Relaxed structures from a DFT study of Si substituting for Sc at the Σ11 (113)[1-10] symmetric tilt grain boundary in L12 Al3Sc

They can include metastable forms and reference structures, such as a clean host or a free molecule. Learned potentials proposed many of the starting structures, and made any amorphous part.

A periodic cell (Al132Sc43Si), relaxed in r2SCAN with the first 24 atoms held:
176
Lattice="11.5587 0 0 -2.8897 9.5839 0 0 0 27.6791" pbc="T T T"
Al 4.335 4.705 0
Al 10.114 4.705 0
Sc 1.445 4.833 0
Sc 7.224 4.833 0
Al 0.033 9.565 0
Al 2.856 9.565 0
Al 5.812 9.565 0
Al 8.636 9.565 0
Al -0.01 2.573 1.354
Al 2.9 2.573 1.354
Al 5.769 2.573 1.354
Al 8.679 2.573 1.354
Al 1.445 7.404 1.386
Al 7.224 7.404 1.386
Sc -1.445 7.397 1.471
Sc 4.335 7.397 1.471
Sc -1.445 7.397 26.208
Sc 4.335 7.397 26.208
Al -0.01 2.573 26.325
Al 2.9 2.573 26.325
Al 5.769 2.573 26.325
Al 8.679 2.573 26.325
Al 1.445 7.404 26.293
Al 7.224 7.404 26.293
Sc 4.334 0.411 2.618
Sc 10.112 0.412 2.619
Al 1.444 0.465 2.565
Al 7.224 0.465 2.568
Al 0.009 5.191 2.558
Al 2.883 5.191 2.561
Al 5.787 5.19 2.56
Al 8.661 5.19 2.558
Sc 1.445 3.048 3.843
Al 4.334 3.047 3.817
Sc 7.224 3.048 3.847
Al 10.114 3.049 3.816
Al 0.002 7.846 3.858
Al 2.888 7.846 3.861
Al 5.78 7.845 3.858
Al 8.666 7.846 3.857
Sc -1.445 5.661 5.042
Al 0 0.877 5.075
Al 2.885 0.876 5.078
Al 5.781 0.875 5.081
Al 8.666 0.875 5.077
Al 1.444 5.668 5.061
Sc 4.336 5.657 5.055
Al 7.225 5.668 5.057
Al -0.003 3.491 6.317
Al 2.888 3.488 6.32
Al 5.78 3.488 6.323
Al 8.674 3.492 6.32
Al -1.446 8.276 6.315
Sc 1.442 8.293 6.33
Al 4.333 8.282 6.32
Sc 7.222 8.284 6.317
Sc 1.446 1.306 7.549
Al 10.113 1.317 7.547
Al -0.004 6.094 7.54
Al 2.89 6.101 7.544
Al 8.673 6.097 7.544
Al 4.328 1.316 7.574
Sc 7.221 1.312 7.557
Al 5.78 6.104 7.551
Al 1.458 3.909 8.806
Al 7.22 3.931 8.821
Sc 10.114 3.924 8.827
Sc 4.334 3.95 8.796
Al 0.002 8.724 8.788
Al 2.878 8.722 8.792
Al 5.77 8.719 8.787
Al 8.663 8.716 8.775
Al 0.019 1.741 10.006
Al 8.665 1.746 10.015
Al 5.766 1.802 10.039
Al -1.444 6.529 10.032
Sc 1.452 6.518 10
Al 4.34 6.526 10.049
Sc 7.226 6.551 10.012
Al 2.936 1.766 10.104
Al 1.39 9.01 11.236
Sc -1.485 9.146 11.219
Sc 4.313 9.179 11.248
Al 2.943 4.326 11.344
Al 0.04 4.376 11.295
Al 8.648 4.393 11.301
Al 7.214 9.132 11.284
Al 5.74 4.347 11.351
Si 4.714 1.554 12.392
Sc 10.146 2.192 12.385
Al 1.618 2.154 12.501
Al 7.23 2.208 12.524
Al -0.023 6.976 12.479
Al 2.89 6.978 12.484
Al 5.778 7.021 12.484
Al 8.667 7.002 12.487
Al 0.022 0.019 13.845
Sc 1.428 4.75 13.844
Al -1.446 4.859 13.837
Al 4.339 4.959 13.816
Al -0.091 9.495 13.812
Al 8.676 0.019 13.851
Sc 7.248 4.787 13.858
Al 3.047 9.441 13.898
Sc 4.33 2.191 15.02
Al 1.414 2.165 15.2
Al 7.247 2.192 15.25
Al -0.017 6.985 15.193
Al 2.903 6.985 15.201
Al 5.768 7.03 15.188
Al 8.681 7.012 15.19
Sc 10.112 2.187 15.32
Al 2.895 4.368 16.349
Al 5.763 4.375 16.347
Al 1.442 9.146 16.336
Al 0.012 4.383 16.392
Al 8.662 4.393 16.398
Al 7.227 9.117 16.4
Sc -1.447 9.161 16.449
Sc 4.34 9.172 16.464
Al 2.905 1.749 17.614
Al 5.758 1.752 17.626
Al 4.332 6.529 17.634
Al 0.006 1.738 17.684
Al 8.661 1.745 17.69
Al -1.446 6.536 17.651
Sc 1.447 6.542 17.652
Sc 7.217 6.529 17.66
Al 1.45 3.917 18.867
Sc 4.333 3.93 18.862
Al 7.217 3.913 18.87
Sc 10.114 3.921 18.871
Al 0.004 8.716 18.886
Al 2.878 8.719 18.887
Al 5.783 8.708 18.903
Al 8.668 8.705 18.902
Sc 1.45 1.308 20.122
Al 4.333 1.316 20.117
Sc 7.218 1.306 20.127
Al 10.114 1.311 20.149
Al -0.002 6.095 20.13
Al 2.888 6.093 20.126
Al 5.776 6.09 20.13
Al 8.671 6.092 20.135
Al 0.001 3.49 21.363
Al 2.89 3.49 21.358
Al 5.777 3.488 21.359
Al 8.668 3.489 21.365
Al -1.444 8.272 21.353
Sc 1.444 8.282 21.355
Al 4.332 8.273 21.355
Sc 7.222 8.275 21.366
Al 0.004 0.873 22.601
Al 2.886 0.874 22.598
Al 5.783 0.873 22.599
Al 8.665 0.872 22.602
Sc -1.445 5.658 22.63
Al 1.444 5.666 22.617
Sc 4.333 5.658 22.625
Al 7.224 5.663 22.622
Sc 1.445 3.047 23.836
Sc 7.223 3.045 23.838
Al 0.003 7.843 23.818
Al 2.887 7.842 23.819
Al 5.78 7.843 23.821
Al 8.668 7.843 23.821
Al 4.334 3.047 23.86
Al 10.114 3.046 23.863
Sc 4.335 0.411 25.057
Sc 10.114 0.41 25.059
Al 1.445 0.466 25.116
Al 7.224 0.465 25.116
Al 0.008 5.189 25.12
Al 2.881 5.191 25.119
Al 5.787 5.188 25.12
Al 8.66 5.19 25.121

A periodic cell (Al132Sc43Si), relaxed in r2SCAN with the first 24 atoms held:
176
Lattice="11.5587 0 0 -2.8897 9.5839 0 0 0 27.6791" pbc="T T T"
Al 4.335 4.705 0
Al 10.114 4.705 0
Sc 1.445 4.833 0
Sc 7.224 4.833 0
Al 0.033 9.565 0
Al 2.856 9.565 0
Al 5.812 9.565 0
Al 8.636 9.565 0
Al -0.01 2.573 1.354
Al 2.9 2.573 1.354
Al 5.769 2.573 1.354
Al 8.679 2.573 1.354
Al 1.445 7.404 1.386
Al 7.224 7.404 1.386
Sc -1.445 7.397 1.471
Sc 4.335 7.397 1.471
Sc -1.445 7.397 26.208
Sc 4.335 7.397 26.208
Al -0.01 2.573 26.325
Al 2.9 2.573 26.325
Al 5.769 2.573 26.325
Al 8.679 2.573 26.325
Al 1.445 7.404 26.293
Al 7.224 7.404 26.293
Sc 4.331 0.412 2.616
Sc 10.112 0.411 2.616
Al 1.443 0.464 2.563
Al 7.222 0.464 2.558
Al 0.006 5.189 2.554
Al 2.881 5.191 2.557
Al 5.785 5.188 2.558
Al 8.66 5.188 2.555
Sc 1.442 3.047 3.832
Al 4.33 3.05 3.813
Sc 7.222 3.042 3.842
Al 10.113 3.048 3.81
Al 0 7.843 3.853
Al 2.884 7.844 3.854
Al 5.779 7.842 3.852
Al 8.665 7.842 3.852
Sc -1.449 5.658 5.043
Al 0 0.873 5.072
Al 2.88 0.873 5.074
Al 5.772 0.87 5.069
Al 8.666 0.868 5.069
Al 1.441 5.664 5.054
Sc 4.329 5.662 5.051
Al 7.219 5.664 5.052
Al -0.007 3.488 6.308
Al 2.88 3.49 6.307
Al 5.768 3.492 6.309
Al 8.67 3.488 6.311
Al -1.449 8.272 6.315
Sc 1.441 8.278 6.305
Al 4.331 8.278 6.326
Sc 7.219 8.275 6.297
Sc 1.433 1.301 7.548
Al 4.335 1.306 7.54
Sc 7.216 1.313 7.508
Al 10.095 1.303 7.538
Al -0.008 6.101 7.532
Al 2.885 6.102 7.545
Al 5.772 6.096 7.541
Al 8.662 6.095 7.53
Al 1.435 3.921 8.786
Sc 4.324 3.925 8.793
Al 7.21 3.899 8.793
Sc 10.1 3.932 8.807
Al 0.009 8.714 8.774
Al 2.931 8.729 8.848
Al 5.729 8.714 8.834
Al 8.646 8.706 8.77
Al -0.022 1.743 9.991
Al 5.813 1.668 10.027
Al 8.601 1.655 10.017
Al 2.878 1.753 9.992
Sc 1.423 6.539 9.993
Sc 7.234 6.509 9.988
Al -1.453 6.551 10.031
Al 4.329 6.608 10.045
Sc -1.453 9.185 11.218
Al -0.005 4.41 11.286
Al 2.87 4.426 11.261
Al 5.768 4.406 11.268
Al 8.652 4.399 11.29
Al 1.517 9.146 11.269
Al 7.161 9.116 11.252
Si 4.457 9.313 11.729
Al 1.419 2.19 12.436
Al 7.185 2.213 12.447
Sc 10.103 2.213 12.379
Sc 4.282 2.252 12.378
Al 5.756 7.047 12.432
Al 2.92 7.085 12.425
Al 0 7.04 12.477
Al 8.663 7.032 12.477
Al 0.042 0.028 13.833
Al 2.85 0.027 13.825
Sc 1.447 4.76 13.826
Sc 7.223 4.772 13.837
Al -1.444 4.896 13.836
Al 4.333 4.915 13.833
Al 5.792 0.044 13.87
Al 8.681 0.055 13.934
Al 1.465 2.189 15.214
Al 7.245 2.197 15.232
Al -0.003 7.025 15.176
Al 2.905 7.025 15.153
Al 5.774 7.024 15.164
Al 8.687 7.023 15.18
Sc 4.356 2.193 15.308
Sc 10.135 2.2 15.318
Al 0.022 4.408 16.384
Al 2.892 4.406 16.378
Al 5.794 4.407 16.383
Al 8.672 4.409 16.387
Al 1.447 9.134 16.4
Al 7.239 9.132 16.414
Sc 4.339 9.183 16.447
Sc -1.439 9.184 16.456
Al -1.436 6.547 17.646
Al 4.342 6.547 17.634
Al 0.015 1.752 17.693
Al 2.897 1.751 17.687
Al 5.792 1.754 17.692
Al 8.676 1.752 17.695
Sc 7.231 6.547 17.664
Sc 1.454 6.551 17.662
Al 1.454 3.932 18.884
Sc 4.342 3.937 18.871
Al 7.232 3.929 18.887
Sc 10.123 3.935 18.876
Al 0.009 8.718 18.905
Al 2.894 8.719 18.904
Al 5.787 8.717 18.906
Al 8.673 8.719 18.908
Sc 1.452 1.314 20.143
Sc 7.231 1.314 20.145
Al 0.006 6.101 20.139
Al 2.897 6.102 20.138
Al 5.783 6.101 20.138
Al 8.677 6.101 20.14
Al 4.342 1.322 20.15
Al 10.121 1.321 20.153
Al 0.005 3.498 21.372
Al 2.897 3.498 21.371
Al 5.784 3.498 21.371
Al 8.676 3.498 21.372
Al -1.44 8.277 21.364
Sc 1.45 8.284 21.37
Al 4.339 8.276 21.362
Sc 7.228 8.283 21.372
Al 0.008 0.878 22.61
Al 2.892 0.879 22.609
Al 5.786 0.878 22.609
Al 8.671 0.878 22.61
Sc -1.441 5.663 22.636
Al 1.449 5.669 22.626
Sc 4.338 5.664 22.635
Al 7.229 5.668 22.626
Sc 7.227 3.05 23.843
Sc 1.448 3.05 23.842
Al 0.005 7.847 23.825
Al 2.89 7.845 23.826
Al 5.785 7.846 23.826
Al 8.67 7.846 23.825
Al 4.337 3.052 23.868
Al 10.117 3.051 23.869
Sc 4.337 0.413 25.062
Sc 10.116 0.412 25.063
Al 1.447 0.467 25.121
Al 7.226 0.467 25.121
Al 0.01 5.191 25.124
Al 2.882 5.191 25.124
Al 5.789 5.19 25.124
Al 8.662 5.191 25.125

A periodic cell (Al132Sc43Si), relaxed in r2SCAN with the first 24 atoms held:
176
Lattice="11.5587 0 0 -2.8897 9.5839 0 0 0 27.6791" pbc="T T T"
Al 4.335 4.705 0
Al 10.114 4.705 0
Sc 1.445 4.833 0
Sc 7.224 4.833 0
Al 0.033 9.565 0
Al 2.856 9.565 0
Al 5.812 9.565 0
Al 8.636 9.565 0
Al -0.01 2.573 1.354
Al 2.9 2.573 1.354
Al 5.769 2.573 1.354
Al 8.679 2.573 1.354
Al 1.445 7.404 1.386
Al 7.224 7.404 1.386
Sc -1.445 7.397 1.471
Sc 4.335 7.397 1.471
Sc -1.445 7.397 26.208
Sc 4.335 7.397 26.208
Al -0.01 2.573 26.325
Al 2.9 2.573 26.325
Al 5.769 2.573 26.325
Al 8.679 2.573 26.325
Al 1.445 7.404 26.293
Al 7.224 7.404 26.293
Al 8.661 5.191 2.55
Sc 4.334 0.412 2.614
Sc 10.114 0.412 2.613
Al 1.446 0.466 2.555
Al 7.224 0.466 2.557
Al 0.008 5.19 2.551
Al 2.884 5.191 2.551
Al 5.787 5.189 2.551
Sc 1.446 3.047 3.829
Al 4.335 3.05 3.808
Sc 7.224 3.049 3.832
Al 10.115 3.051 3.805
Al 5.781 7.843 3.849
Al 8.666 7.844 3.848
Al 0.003 7.844 3.851
Al 2.888 7.844 3.852
Sc -1.445 5.662 5.035
Al 1.446 5.663 5.044
Sc 4.335 5.66 5.039
Al 7.224 5.666 5.046
Al 0.003 0.877 5.064
Al 2.889 0.875 5.067
Al 5.781 0.875 5.064
Al 8.665 0.875 5.063
Al 0.001 3.494 6.295
Al 2.89 3.492 6.301
Al 5.777 3.493 6.299
Al 8.667 3.495 6.296
Al -1.443 8.275 6.309
Sc 1.448 8.276 6.306
Al 4.338 8.274 6.309
Sc 7.225 8.28 6.295
Sc 1.444 1.313 7.534
Al 4.334 1.319 7.52
Sc 7.224 1.31 7.527
Al 10.112 1.314 7.513
Al -0.001 6.091 7.527
Al 2.897 6.092 7.534
Al 5.779 6.097 7.535
Al 8.669 6.099 7.529
Al 1.435 3.921 8.791
Sc 4.331 3.93 8.798
Al 7.221 3.928 8.782
Sc 10.106 3.927 8.774
Al 0.007 8.716 8.765
Al 2.894 8.719 8.768
Al 5.788 8.715 8.76
Al 8.668 8.714 8.761
Al -0.016 1.746 9.966
Al 2.883 1.744 9.978
Al 5.779 1.752 9.979
Al 8.663 1.752 9.969
Al -1.429 6.529 10.024
Sc 1.453 6.548 9.98
Al 4.34 6.547 10.041
Sc 7.231 6.544 10.009
Sc -1.431 9.166 11.209
Sc 4.348 9.201 11.213
Al 0.022 4.404 11.317
Al 2.839 4.44 11.311
Al 5.786 4.41 11.298
Al 8.67 4.397 11.264
Al 1.46 9.109 11.28
Al 7.242 9.127 11.266
Al 1.353 2.14 12.387
Sc 4.321 2.182 12.358
Sc 10.071 2.175 12.355
Al 7.211 2.204 12.453
Al 0.051 6.965 12.49
Al 2.894 7.005 12.492
Al 5.805 7.049 12.478
Al 8.732 7.003 12.489
Al 0.034 0.037 13.839
Al 5.809 0.025 13.839
Al 8.612 0.021 13.838
Si 2.414 3.814 13.836
Al -1.258 4.837 13.838
Sc 7.305 4.789 13.839
Al 4.493 5.007 13.837
Al -0.025 9.532 13.838
Al 7.203 2.205 15.224
Al 0.048 6.965 15.187
Al 2.893 7.008 15.184
Al 8.729 7.005 15.189
Al 5.802 7.05 15.198
Al 1.344 2.143 15.285
Sc 4.314 2.183 15.319
Sc 10.062 2.177 15.321
Al 0.017 4.404 16.36
Al 2.835 4.443 16.364
Al 5.783 4.411 16.379
Al 8.665 4.399 16.414
Al 1.456 9.109 16.395
Al 7.239 9.128 16.41
Sc -1.434 9.169 16.468
Sc 4.345 9.202 16.465
Al 4.338 6.549 17.636
Al -0.02 1.748 17.71
Al 2.879 1.745 17.7
Al 5.774 1.754 17.698
Al 8.659 1.752 17.709
Al -1.432 6.531 17.653
Sc 1.451 6.549 17.697
Sc 7.228 6.545 17.668
Al 1.432 3.923 18.887
Sc 4.328 3.932 18.88
Al 7.218 3.929 18.895
Sc 10.103 3.928 18.904
Al 0.003 8.716 18.912
Al 2.891 8.721 18.909
Al 5.784 8.715 18.917
Al 8.665 8.714 18.917
Sc 1.442 1.315 20.143
Al 2.894 6.092 20.143
Al 5.777 6.099 20.142
Al 8.667 6.099 20.149
Al 4.332 1.32 20.157
Sc 7.221 1.311 20.151
Al 10.109 1.315 20.165
Al -0.004 6.092 20.15
Al -0.001 3.495 21.382
Al 2.887 3.494 21.377
Al 5.775 3.495 21.379
Al 8.665 3.496 21.383
Al -1.446 8.274 21.368
Sc 1.446 8.277 21.372
Al 4.336 8.274 21.368
Sc 7.223 8.28 21.383
Al 0.002 0.877 22.615
Al 2.888 0.877 22.611
Al 5.78 0.876 22.614
Al 8.665 0.876 22.616
Sc -1.448 5.663 22.643
Al 1.443 5.664 22.634
Sc 4.333 5.661 22.639
Al 7.222 5.667 22.632
Sc 1.444 3.048 23.85
Sc 7.222 3.049 23.846
Al 0.002 7.845 23.827
Al 2.887 7.844 23.827
Al 5.78 7.845 23.828
Al 8.666 7.843 23.83
Al 4.333 3.049 23.871
Al 10.113 3.051 23.873
Sc 4.335 0.412 25.064
Sc 10.114 0.412 25.066
Al 1.445 0.466 25.124
Al 7.223 0.467 25.124
Al 0.008 5.19 25.127
Al 2.88 5.191 25.127
Al 5.786 5.189 25.128
Al 8.659 5.191 25.129

A periodic cell (Al132Sc43Si), relaxed in r2SCAN with the first 24 atoms held:
176
Lattice="11.5587 0 0 -2.8897 9.5839 0 0 0 27.6791" pbc="T T T"
Al 4.335 4.705 0
Al 10.114 4.705 0
Sc 1.445 4.833 0
Sc 7.224 4.833 0
Al 0.033 9.565 0
Al 2.856 9.565 0
Al 5.812 9.565 0
Al 8.636 9.565 0
Al -0.01 2.573 1.354
Al 2.9 2.573 1.354
Al 5.769 2.573 1.354
Al 8.679 2.573 1.354
Al 1.445 7.404 1.386
Al 7.224 7.404 1.386
Sc -1.445 7.397 1.471
Sc 4.335 7.397 1.471
Sc -1.445 7.397 26.208
Sc 4.335 7.397 26.208
Al -0.01 2.573 26.325
Al 2.9 2.573 26.325
Al 5.769 2.573 26.325
Al 8.679 2.573 26.325
Al 1.445 7.404 26.293
Al 7.224 7.404 26.293
Sc 4.334 0.41 2.611
Sc 10.114 0.408 2.618
Al 1.446 0.465 2.558
Al 7.223 0.467 2.56
Al 0.009 5.189 2.553
Al 2.884 5.19 2.554
Al 5.788 5.19 2.555
Al 8.66 5.19 2.554
Sc 1.446 3.045 3.832
Al 4.336 3.047 3.81
Al 10.113 3.048 3.809
Sc 7.225 3.051 3.842
Al 0.004 7.841 3.854
Al 2.886 7.841 3.855
Al 5.78 7.838 3.853
Al 8.669 7.839 3.853
Sc -1.447 5.658 5.037
Sc 4.338 5.656 5.041
Al 0.006 0.873 5.068
Al 2.887 0.87 5.067
Al 5.779 0.872 5.067
Al 8.665 0.875 5.069
Al 1.445 5.663 5.051
Al 7.225 5.67 5.066
Al -0.002 3.491 6.295
Al 2.89 3.492 6.296
Al 5.78 3.496 6.313
Al 8.672 3.493 6.311
Al -1.457 8.267 6.322
Sc 1.443 8.273 6.315
Al 4.346 8.265 6.319
Sc 7.224 8.286 6.286
Sc 1.443 1.315 7.534
Al 4.337 1.31 7.519
Sc 7.226 1.304 7.522
Al 10.111 1.294 7.525
Al -0.011 6.086 7.533
Al 2.898 6.091 7.533
Al 5.824 6.105 7.611
Al 8.628 6.1 7.609
Al 1.444 3.93 8.784
Sc 4.311 3.914 8.776
Sc 10.136 3.895 8.777
Al 7.224 3.986 8.803
Al 5.823 8.649 8.803
Al 8.625 8.645 8.805
Al -0.005 8.717 8.771
Al 2.894 8.719 8.771
Al 0.008 1.736 9.986
Al 8.657 1.75 9.971
Al 2.889 1.752 9.981
Al 5.787 1.765 9.963
Al -1.518 6.539 10.012
Sc 1.445 6.548 9.991
Al 4.408 6.549 10.014
Si 7.224 6.5 10.469
Al 5.8 4.434 11.245
Al 8.647 4.428 11.247
Al 7.224 9.086 11.238
Sc -1.421 9.203 11.225
Sc 4.311 9.218 11.22
Al 0.005 4.411 11.263
Al 2.89 4.417 11.265
Al 1.445 9.129 11.264
Al 1.447 2.196 12.445
Sc 4.345 2.204 12.354
Sc 10.11 2.206 12.361
Al 7.23 2.204 12.452
Al -0.006 7.018 12.461
Al 2.896 7.02 12.459
Al 5.735 7.048 12.522
Al 8.713 7.045 12.526
Al 0.034 0.039 13.833
Al 2.857 0.034 13.833
Al 5.809 0.03 13.834
Al 8.634 0.037 13.831
Sc 1.445 4.766 13.813
Al -1.446 4.884 13.84
Al 4.335 4.889 13.839
Sc 7.225 4.761 13.857
Al 1.44 2.197 15.221
Al 7.218 2.195 15.227
Al -0.011 7.02 15.177
Al 2.899 7.021 15.176
Al 5.771 7.014 15.213
Al 8.674 7.014 15.214
Sc 4.33 2.201 15.303
Sc 10.107 2.197 15.301
Al 0.006 4.406 16.384
Al 2.877 4.408 16.386
Al 5.786 4.401 16.398
Al 8.66 4.403 16.399
Al 1.442 9.129 16.386
Al 7.223 9.132 16.399
Sc -1.448 9.183 16.448
Sc 4.333 9.183 16.448
Al -1.444 6.546 17.649
Al 4.331 6.546 17.649
Al 0 1.753 17.687
Al 2.884 1.752 17.686
Al 5.779 1.751 17.688
Al 8.665 1.751 17.691
Sc 1.443 6.548 17.67
Sc 7.223 6.547 17.678
Al 1.443 3.929 18.886
Sc 4.331 3.933 18.881
Al 7.222 3.928 18.89
Sc 10.114 3.935 18.881
Al 0.001 8.72 18.902
Al 2.885 8.72 18.903
Al 5.779 8.72 18.907
Al 8.665 8.723 18.906
Sc 1.444 1.315 20.143
Al 4.333 1.32 20.149
Sc 7.223 1.314 20.144
Al -0.002 6.101 20.142
Al 2.889 6.101 20.142
Al 5.776 6.1 20.144
Al 8.668 6.1 20.145
Al 10.113 1.321 20.151
Al -0.002 3.497 21.373
Al 2.889 3.497 21.374
Al 5.777 3.497 21.373
Al 8.67 3.497 21.374
Al -1.446 8.278 21.364
Sc 1.443 8.284 21.371
Al 4.333 8.277 21.364
Sc 7.223 8.284 21.372
Al 0.003 0.878 22.61
Al 2.886 0.878 22.61
Al 5.782 0.877 22.61
Al 8.666 0.878 22.61
Sc -1.446 5.663 22.637
Al 1.444 5.669 22.628
Sc 4.333 5.663 22.637
Al 7.223 5.668 22.629
Sc 1.444 3.05 23.843
Sc 7.224 3.05 23.843
Al 0.002 7.846 23.826
Al 2.887 7.845 23.826
Al 5.78 7.847 23.826
Al 8.667 7.846 23.826
Al 4.334 3.051 23.868
Al 10.113 3.05 23.869
Sc 4.335 0.412 25.063
Sc 10.114 0.413 25.063
Al 1.445 0.467 25.121
Al 7.224 0.468 25.122
Al 0.009 5.191 25.124
Al 2.88 5.191 25.125
Al 5.787 5.189 25.125
Al 8.66 5.191 25.125

A periodic cell (Al132Sc43Si), relaxed in r2SCAN with the first 24 atoms held:
176
Lattice="11.5587 0 0 -2.8897 9.5839 0 0 0 27.6791" pbc="T T T"
Al 4.335 4.705 0
Al 10.114 4.705 0
Sc 1.445 4.833 0
Sc 7.224 4.833 0
Al 0.033 9.565 0
Al 2.856 9.565 0
Al 5.812 9.565 0
Al 8.636 9.565 0
Al -0.01 2.573 1.354
Al 2.9 2.573 1.354
Al 5.769 2.573 1.354
Al 8.679 2.573 1.354
Al 1.445 7.404 1.386
Al 7.224 7.404 1.386
Sc -1.445 7.397 1.471
Sc 4.335 7.397 1.471
Sc -1.445 7.397 26.208
Sc 4.335 7.397 26.208
Al -0.01 2.573 26.325
Al 2.9 2.573 26.325
Al 5.769 2.573 26.325
Al 8.679 2.573 26.325
Al 1.445 7.404 26.293
Al 7.224 7.404 26.293
Sc 4.348 0.415 2.617
Sc 10.125 0.414 2.62
Al 1.457 0.468 2.561
Al 7.236 0.467 2.569
Al 0.02 5.193 2.555
Al 2.896 5.193 2.558
Al 5.799 5.192 2.558
Al 8.673 5.191 2.557
Sc 1.465 3.053 3.838
Al 4.355 3.052 3.813
Sc 7.244 3.053 3.845
Al 10.133 3.051 3.815
Al 8.684 7.849 3.858
Al 0.022 7.852 3.857
Al 2.906 7.852 3.863
Al 5.797 7.851 3.858
Sc -1.418 5.667 5.042
Al 0.027 0.882 5.072
Al 2.919 0.885 5.072
Al 5.812 0.885 5.084
Al 8.69 0.882 5.082
Al 1.473 5.679 5.058
Sc 4.366 5.666 5.053
Al 7.254 5.673 5.058
Al 0.035 3.503 6.304
Al 2.926 3.503 6.305
Al 5.821 3.495 6.321
Al 8.709 3.494 6.32
Al -1.41 8.282 6.318
Sc 1.479 8.305 6.328
Al 4.368 8.295 6.331
Sc 7.255 8.289 6.316
Sc 1.495 1.32 7.525
Al 10.161 1.323 7.538
Al 0.038 6.113 7.535
Al 2.931 6.125 7.538
Al 5.826 6.113 7.547
Al 8.715 6.103 7.545
Al 4.38 1.339 7.565
Sc 7.265 1.326 7.585
Al 1.51 3.944 8.777
Al 7.279 3.916 8.843
Sc 10.173 3.932 8.808
Sc 4.386 3.965 8.769
Al 0.044 8.743 8.788
Al 5.828 8.734 8.794
Al 8.715 8.722 8.771
Al 2.925 8.752 8.811
Al 0.118 1.754 9.953
Al 2.985 1.778 10.041
Al 8.764 1.759 10.044
Sc 7.276 6.544 10.019
Al -1.387 6.551 10.024
Sc 1.488 6.583 9.995
Al 4.37 6.558 10.029
Al 5.763 1.803 10.162
Al 0.125 4.436 11.246
Sc -1.411 9.173 11.224
Sc 4.386 9.174 11.249
Al 2.973 4.378 11.285
Al 5.794 4.427 11.259
Al 8.773 4.379 11.298
Al 7.292 9.128 11.289
Al 1.473 9.235 11.372
Sc 10.498 2.199 12.389
Al 1.9 2.16 12.505
Al 0.033 7.016 12.469
Al 2.917 7.011 12.473
Al 5.813 7.007 12.49
Al 8.717 6.981 12.486
Al 7.818 2.122 12.639
Si 5.425 2.449 12.829
Sc 7.208 4.729 13.833
Sc 1.432 4.759 13.816
Al -1.445 4.867 13.831
Al 4.31 4.865 13.793
Al -2.86 9.524 13.862
Al -0.087 9.452 13.864
Al 5.801 9.491 13.86
Al 2.927 9.552 13.851
Al 1.263 2.136 15.129
Sc 4.156 2.175 15.138
Al -0.071 6.963 15.188
Al 2.859 6.998 15.181
Al 5.716 6.963 15.195
Al 8.622 6.992 15.189
Al 7.072 2.176 15.27
Sc 9.947 2.166 15.267
Al 1.388 9.123 16.344
Al -0.058 4.359 16.37
Al 2.811 4.373 16.362
Al 5.696 4.358 16.373
Al 8.587 4.384 16.392
Al 7.171 9.102 16.393
Sc 4.288 9.157 16.448
Sc -1.498 9.142 16.46
Al 2.813 1.74 17.638
Al -1.499 6.519 17.643
Al 4.277 6.52 17.64
Al -0.073 1.728 17.653
Al 5.685 1.727 17.65
Al 8.589 1.734 17.689
Sc 1.396 6.529 17.651
Sc 7.167 6.519 17.662
Al 1.386 3.912 18.868
Sc 4.269 3.915 18.866
Al 7.158 3.901 18.872
Sc 10.055 3.912 18.866
Al -0.041 8.702 18.89
Al 2.836 8.703 18.892
Al 5.733 8.7 18.898
Al 8.617 8.695 18.9
Sc 1.397 1.3 20.117
Al 4.283 1.305 20.128
Sc 7.173 1.297 20.132
Al 10.065 1.304 20.139
Al -0.045 6.086 20.128
Al 2.842 6.084 20.129
Al 5.729 6.082 20.132
Al 8.624 6.081 20.135
Al -0.039 3.483 21.36
Al 2.851 3.482 21.361
Al 5.738 3.481 21.361
Al 8.631 3.481 21.366
Al -1.481 8.265 21.354
Sc 1.409 8.273 21.36
Al 4.297 8.264 21.357
Sc 7.186 8.269 21.363
Al -0.026 0.868 22.599
Al 2.856 0.868 22.599
Al 5.753 0.868 22.602
Al 8.637 0.868 22.602
Sc -1.475 5.653 22.63
Al 1.414 5.659 22.619
Sc 4.303 5.652 22.628
Al 7.194 5.658 22.622
Sc 1.425 3.043 23.836
Sc 7.204 3.042 23.838
Al -0.017 7.839 23.818
Al 2.869 7.839 23.821
Al 5.762 7.839 23.82
Al 8.648 7.84 23.821
Al 4.313 3.043 23.862
Al 10.094 3.043 23.863
Sc 4.321 0.409 25.059
Sc 10.1 0.409 25.059
Al 1.432 0.463 25.115
Al 7.211 0.463 25.117
Al -0.004 5.186 25.12
Al 2.869 5.189 25.122
Al 5.774 5.186 25.12
Al 8.647 5.189 25.122
